Relaxed point defects in GaIr2 (P2/m)

Each is one defect in a periodic cell, named by the atoms that it adds and removes. Nearby atoms may have rearranged, and its site needn't be the most stable one. Unless it was free, the lattice is the bulk crystal's, which may come from another functional.

One Ir vacancy (Ga32Ir63), relaxed in r2SCAN:
95
Lattice="9.1497 -5.6339 -0.1121 18.2995 0 -0.2243 34.6442 0 12.6966" pbc="T T T"
Ir 16.127 -4.225 -0.155
Ir 20.731 -4.225 -0.201
Ir 16.125 -1.411 -0.154
Ir 6.95 -4.225 -0.055
Ir 11.634 -4.225 -0.086
Ir 11.554 -1.416 -0.096
Ir 2.404 -1.401 0.017
Ir 6.975 -1.406 -0.042
Ir 27.943 -4.225 1.695
Ir 18.769 -4.225 1.812
Ir 23.318 -4.225 1.756
Ir 18.754 -1.407 1.814
Ir 23.339 -1.396 1.782
Ir 14.166 -4.225 1.9
Ir 9.604 -1.41 1.926
Ir 14.19 -1.421 1.894
Ir 25.658 -5.611 2.005
Ir 30.25 -5.633 1.969
Ir 25.658 -2.84 2.005
Ir 16.507 -5.623 2.131
Ir 16.507 -2.828 2.131
Ir 21.071 -2.782 2.074
Ir 11.951 -2.818 2.193
Ir 11.921 -0.035 2.186
Ga 33.198 -5.572 3.885
Ga 37.883 -5.629 3.867
Ga 33.198 -2.878 3.885
Ga 24.191 -2.804 4.036
Ga 28.786 -2.817 3.985
Ir 35.732 -4.225 4.052
Ga 19.584 -2.821 4.092
Ir 31.15 -1.406 4.107
Ga 15.042 -0.013 4.148
Ga 19.636 0 4.097
Ir 22.016 -4.225 4.214
Ir 26.622 -4.225 4.158
Ir 22 -1.411 4.219
Ir 26.581 -1.411 4.153
Ir 17.432 -1.406 4.265
Ga 31.048 -5.571 6.077
Ir 33.322 -4.225 6.076
Ir 37.92 -4.225 6.114
Ga 31.048 -2.88 6.077
Ga 35.617 -2.812 6.132
Ga 40.198 -2.814 6.077
Ga 35.61 -0.006 6.13
Ir 28.764 -4.225 6.218
Ga 26.46 -2.811 6.242
Ir 28.776 -1.416 6.208
Ir 33.322 -1.424 6.158
Ga 26.467 -0.005 6.244
Ga 31.048 -0.003 6.189
Ir 24.185 -4.225 6.259
Ir 19.626 -1.401 6.32
Ir 24.172 -1.393 6.27
Ir 44.627 -4.225 8.117
Ir 40.085 -1.391 8.14
Ga 47.024 -5.629 8.211
Ir 30.974 -4.225 8.23
Ir 35.561 -4.225 8.232
Ir 40.085 -4.225 8.165
Ir 35.524 -1.407 8.23
Ga 37.867 -2.81 8.335
Ga 42.433 -2.805 8.26
Ir 26.374 -1.41 8.342
Ir 30.935 -1.426 8.252
Ga 33.314 -5.623 8.366
Ga 28.725 -2.822 8.435
Ga 33.314 -2.827 8.366
Ga 28.718 -0.007 8.447
Ga 33.284 -0.012 8.372
Ir 50.084 -2.817 10.24
Ir 45.503 -5.622 10.32
Ir 47.806 -4.225 10.337
Ir 52.369 -4.225 10.314
Ir 45.503 -2.828 10.32
Ir 40.93 -2.813 10.358
Ir 43.22 -1.412 10.434
Ir 47.795 -1.411 10.364
Ir 40.934 0 10.352
Ir 45.508 -0.01 10.363
Ir 38.647 -4.225 10.484
Ir 43.219 -4.225 10.461
Ir 36.358 -2.807 10.475
Ir 34.071 -1.405 10.546
Ir 38.646 -1.406 10.476
Ir 31.78 -0.004 10.47
Ga 48.495 -2.802 12.436
Ga 53.048 -2.815 12.4
Ga 43.906 -5.627 12.515
Ga 43.906 -2.823 12.515
Ga 39.345 -0.015 12.548
Ga 43.899 -0.002 12.512
Ga 48.477 -0.008 12.454
Ga 39.327 -2.809 12.566
